Relaxed structures from a DFT study of CHNH adsorbed on Ni/Si-terminated NiSi(010) (axes b < a < c)

They can include metastable forms and reference structures, such as a clean host or a free molecule. Learned potentials proposed many of the starting structures, and made any amorphous part.

A slab (CH2NNi40Si40), relaxed in rev-vdW-DF2 with the first 32 atoms held:
84
Lattice="11.2008 0 0 -5.6004 10.3126 0 0 0 22.5" pbc="T T F"
Ni 1.742 0.04 6
Ni 7.342 0.04 6
Si -0.473 0.931 6
Si 5.128 0.931 6
Ni 1.058 2.618 6
Ni 6.659 2.618 6
Si 3.273 3.509 6
Si 8.873 3.509 6
Ni 1.742 5.196 6
Ni 7.343 5.196 6
Si -0.473 6.087 6
Si 5.128 6.087 6
Ni 1.058 7.774 6
Ni 6.659 7.774 6
Si -2.328 8.666 6
Si 3.273 8.666 6
Si 2.328 1.647 7.682
Si 7.928 1.647 7.682
Ni -1.058 2.538 7.682
Ni 4.542 2.538 7.682
Si 0.473 4.225 7.682
Si 6.073 4.225 7.682
Ni -1.742 5.117 7.682
Ni 3.858 5.117 7.682
Si -3.273 6.803 7.682
Si 2.328 6.803 7.682
Ni -1.058 7.695 7.682
Ni 4.542 7.695 7.682
Si 0.473 9.382 7.682
Si 6.073 9.382 7.682
Ni -1.742 10.273 7.682
Ni 3.858 10.273 7.682
Si -0.451 0.941 9.345
Ni 6.646 2.628 9.349
Si 3.271 3.525 9.345
Si 8.848 3.525 9.329
Si -0.478 6.106 9.344
Ni 1.055 7.779 9.337
Ni 6.648 7.783 9.344
Si 3.262 8.67 9.344
Ni 7.338 0.05 9.382
Ni 1.754 0.056 9.366
Si 5.13 0.918 9.357
Ni 1.078 2.636 9.398
Ni 1.749 5.203 9.364
Ni 7.329 5.207 9.363
Si 5.128 6.07 9.367
Si -2.337 8.685 9.355
Si 7.946 1.68 11.034
Ni 4.53 2.525 10.989
Ni -1.083 2.557 10.978
Si 0.407 4.276 11.009
Ni -1.758 5.14 11.008
Si -3.293 6.81 11.037
Si 2.346 6.785 11.025
Ni -1.098 7.704 11.024
Ni 4.53 7.681 11.004
Si 0.457 9.342 11.022
Si 6.051 9.37 11.023
Ni 3.877 10.279 11.001
Si 2.366 1.639 11.072
Si 6.081 4.187 11.073
Ni 3.893 5.095 11.1
Ni -1.708 10.284 11.098
Ni 7.379 0.048 12.478
Ni 1.005 2.693 12.489
Ni 1.709 0.065 12.565
Si -0.404 0.935 12.62
Ni 1.687 5.244 12.561
Ni 7.358 5.238 12.593
Ni 1.066 7.784 12.559
Ni 6.644 7.82 12.589
Si 3.208 8.62 12.648
Si 5.276 0.89 12.714
Ni 6.706 2.656 12.652
Si 3.153 3.505 12.675
Si 8.831 3.497 12.676
Si -0.449 6.079 12.693
Si 5.226 6.085 12.677
Si -2.432 8.638 12.676
C 5.117 2.143 14.089
N 4.064 3.029 14.123
H 3.763 3.355 15.044
H 5.602 1.968 15.057

A slab (CH2NNi40Si40), relaxed in rev-vdW-DF2 with the first 32 atoms held:
84
Lattice="11.2008 0 0 -5.6004 10.3126 0 0 0 22.5" pbc="T T F"
Ni 1.742 0.04 6
Ni 7.342 0.04 6
Si -0.473 0.931 6
Si 5.128 0.931 6
Ni 1.058 2.618 6
Ni 6.659 2.618 6
Si 3.273 3.509 6
Si 8.873 3.509 6
Ni 1.742 5.196 6
Ni 7.343 5.196 6
Si -0.473 6.087 6
Si 5.128 6.087 6
Ni 1.058 7.774 6
Ni 6.659 7.774 6
Si -2.328 8.666 6
Si 3.273 8.666 6
Si 2.328 1.647 7.682
Si 7.928 1.647 7.682
Ni -1.058 2.538 7.682
Ni 4.542 2.538 7.682
Si 0.473 4.225 7.682
Si 6.073 4.225 7.682
Ni -1.742 5.117 7.682
Ni 3.858 5.117 7.682
Si -3.273 6.803 7.682
Si 2.328 6.803 7.682
Ni -1.058 7.695 7.682
Ni 4.542 7.695 7.682
Si 0.473 9.382 7.682
Si 6.073 9.382 7.682
Ni -1.742 10.273 7.682
Ni 3.858 10.273 7.682
Ni 1.761 0.041 9.342
Ni 7.345 0.054 9.343
Si 3.247 3.503 9.34
Si 5.155 6.104 9.323
Ni 6.676 7.797 9.345
Si 3.254 8.686 9.323
Si 5.14 0.924 9.353
Si -0.464 0.951 9.355
Ni 1.052 2.63 9.371
Ni 6.671 2.624 9.394
Si 8.88 3.513 9.365
Ni 1.722 5.204 9.381
Ni 7.354 5.204 9.364
Si -0.483 6.102 9.362
Ni 1.039 7.788 9.361
Si -2.304 8.663 9.373
Ni 3.846 5.132 10.949
Si 2.359 1.607 11.026
Ni 4.533 2.514 11.007
Si 5.989 4.245 10.996
Si -3.272 6.814 11.042
Si 2.364 6.848 11.004
Ni 4.534 7.723 10.952
Si 0.483 9.365 11.043
Si 6.075 9.397 11.021
Ni 3.889 10.273 11.012
Si 7.956 1.615 11.058
Ni -1.089 2.55 11.084
Si 0.441 4.225 11.064
Ni -1.73 5.135 11.054
Ni -1.086 7.692 11.122
Ni -1.704 10.249 11.057
Ni 1.104 2.631 12.537
Ni 6.654 2.682 12.513
Ni 1.806 5.246 12.514
Ni 7.189 5.284 12.516
Ni 7.37 0.041 12.588
Ni 1.733 0.067 12.593
Si 3.219 3.486 12.633
Ni 1.123 7.809 12.581
Ni 6.602 7.805 12.559
Si -0.383 0.912 12.662
Si 5.249 0.912 12.667
Si 8.732 3.624 12.658
Si -0.359 6.082 12.709
Si 5.055 6.112 12.679
Si -2.46 8.637 12.715
Si 3.273 8.621 12.699
N -1.614 4.085 14.229
C -0.826 5.149 14.271
H -1.701 3.517 15.078
H -0.351 5.38 15.234

A slab (CH2NNi40Si40), relaxed in rev-vdW-DF2 with the first 32 atoms held:
84
Lattice="11.2008 0 0 -5.6004 10.3126 0 0 0 22.5" pbc="T T F"
Ni 1.742 0.04 6
Ni 7.342 0.04 6
Si -0.473 0.931 6
Si 5.128 0.931 6
Ni 1.058 2.618 6
Ni 6.659 2.618 6
Si 3.273 3.509 6
Si 8.873 3.509 6
Ni 1.742 5.196 6
Ni 7.343 5.196 6
Si -0.473 6.087 6
Si 5.128 6.087 6
Ni 1.058 7.774 6
Ni 6.659 7.774 6
Si -2.328 8.666 6
Si 3.273 8.666 6
Si 2.328 1.647 7.682
Si 7.928 1.647 7.682
Ni -1.058 2.538 7.682
Ni 4.542 2.538 7.682
Si 0.473 4.225 7.682
Si 6.073 4.225 7.682
Ni -1.742 5.117 7.682
Ni 3.858 5.117 7.682
Si -3.273 6.803 7.682
Si 2.328 6.803 7.682
Ni -1.058 7.695 7.682
Ni 4.542 7.695 7.682
Si 0.473 9.382 7.682
Si 6.073 9.382 7.682
Ni -1.742 10.273 7.682
Ni 3.858 10.273 7.682
Si 5.149 0.942 9.345
Ni 1.046 2.628 9.349
Si 3.247 3.525 9.329
Si 8.872 3.525 9.345
Si 5.122 6.106 9.344
Ni 1.047 7.783 9.345
Ni 6.656 7.779 9.337
Si -2.338 8.671 9.344
Ni 1.738 0.05 9.382
Ni 7.355 0.056 9.366
Si -0.47 0.918 9.357
Ni 6.678 2.636 9.398
Ni 1.728 5.207 9.363
Ni 7.349 5.203 9.364
Si -0.472 6.07 9.367
Si 3.263 8.685 9.355
Si 2.345 1.68 11.034
Ni -1.071 2.525 10.989
Ni 4.517 2.557 10.977
Si 6.007 4.276 11.009
Ni 3.843 5.14 11.008
Si -3.255 6.785 11.025
Si 2.307 6.81 11.037
Ni -1.07 7.681 11.004
Ni 4.502 7.704 11.024
Si 6.058 9.342 11.022
Si 0.451 9.37 11.023
Ni -1.724 10.279 11.001
Si 7.967 1.639 11.073
Si 0.481 4.187 11.073
Ni -1.708 5.095 11.1
Ni 3.892 10.284 11.098
Ni 1.778 0.048 12.478
Ni 6.605 2.693 12.489
Ni 7.309 0.064 12.564
Si 5.197 0.935 12.62
Ni 1.758 5.238 12.593
Ni 7.287 5.244 12.561
Ni 1.043 7.82 12.589
Ni 6.666 7.784 12.559
Si -2.393 8.621 12.648
Si -0.325 0.89 12.715
Ni 1.104 2.656 12.652
Si 3.23 3.495 12.676
Si 8.753 3.505 12.676
Si -0.374 6.085 12.676
Si 5.151 6.079 12.694
Si 3.169 8.638 12.676
C -0.483 2.143 14.089
N -1.538 3.029 14.123
H 9.361 3.353 15.045
H 0.003 1.97 15.057

A slab (CH2NNi40Si40), relaxed in rev-vdW-DF2 with the first 32 atoms held:
84
Lattice="11.2008 0 0 -5.6004 10.3126 0 0 0 22.5" pbc="T T F"
Ni 1.742 0.04 6
Ni 7.342 0.04 6
Si -0.473 0.931 6
Si 5.128 0.931 6
Ni 1.058 2.618 6
Ni 6.659 2.618 6
Si 3.273 3.509 6
Si 8.873 3.509 6
Ni 1.742 5.196 6
Ni 7.343 5.196 6
Si -0.473 6.087 6
Si 5.128 6.087 6
Ni 1.058 7.774 6
Ni 6.659 7.774 6
Si -2.328 8.666 6
Si 3.273 8.666 6
Si 2.328 1.647 7.682
Si 7.928 1.647 7.682
Ni -1.058 2.538 7.682
Ni 4.542 2.538 7.682
Si 0.473 4.225 7.682
Si 6.073 4.225 7.682
Ni -1.742 5.117 7.682
Ni 3.858 5.117 7.682
Si -3.273 6.803 7.682
Si 2.328 6.803 7.682
Ni -1.058 7.695 7.682
Ni 4.542 7.695 7.682
Si 0.473 9.382 7.682
Si 6.073 9.382 7.682
Ni -1.742 10.273 7.682
Ni 3.858 10.273 7.682
Ni 7.346 0.055 9.333
Si -0.431 0.914 9.309
Ni 1.071 2.622 9.334
Si 8.844 3.533 9.328
Ni 1.759 5.211 9.349
Si -0.459 6.111 9.341
Ni 6.65 7.779 9.341
Si 3.252 8.645 9.336
Ni 1.758 0.058 9.377
Si 5.12 0.943 9.373
Ni 6.649 2.634 9.392
Si 3.273 3.517 9.36
Ni 7.325 5.208 9.396
Si 5.1 6.082 9.378
Ni 1.056 7.795 9.387
Si -2.328 8.69 9.355
Ni -1.055 2.512 10.906
Si 0.454 4.216 10.948
Ni 3.875 10.245 10.937
Si 7.997 1.637 11.024
Ni -1.689 5.148 11.027
Si -3.255 6.837 11.023
Ni -1.078 7.75 11.03
Ni 4.513 7.674 11.029
Si 6.065 9.342 11.021
Si 0.481 9.432 11.032
Ni 3.883 0 11.103
Si 2.252 1.672 11.119
Ni 4.493 2.538 11.078
Si 6.023 4.207 11.068
Ni 3.816 5.094 11.108
Si 2.308 6.766 11.096
Ni 7.382 5.225 12.499
Ni 1.702 0.05 12.59
Ni 7.394 0.09 12.591
Si 10.757 0.763 12.642
Ni 6.806 2.675 12.577
Ni 1.055 7.85 12.556
Ni 6.662 7.804 12.591
Si 5.281 0.981 12.7
Ni 0.851 2.695 12.708
Si 3.124 3.447 12.715
Si 8.971 3.58 12.652
Ni 1.612 5.141 12.653
Si 5.255 6.047 12.671
Si -0.504 6.207 12.71
Si 3.217 8.644 12.676
Si -2.419 8.657 12.712
N -0.753 3.623 13.829
C -0.069 4.874 13.932
H -0.841 3.125 14.722
H 0.347 5.076 14.927
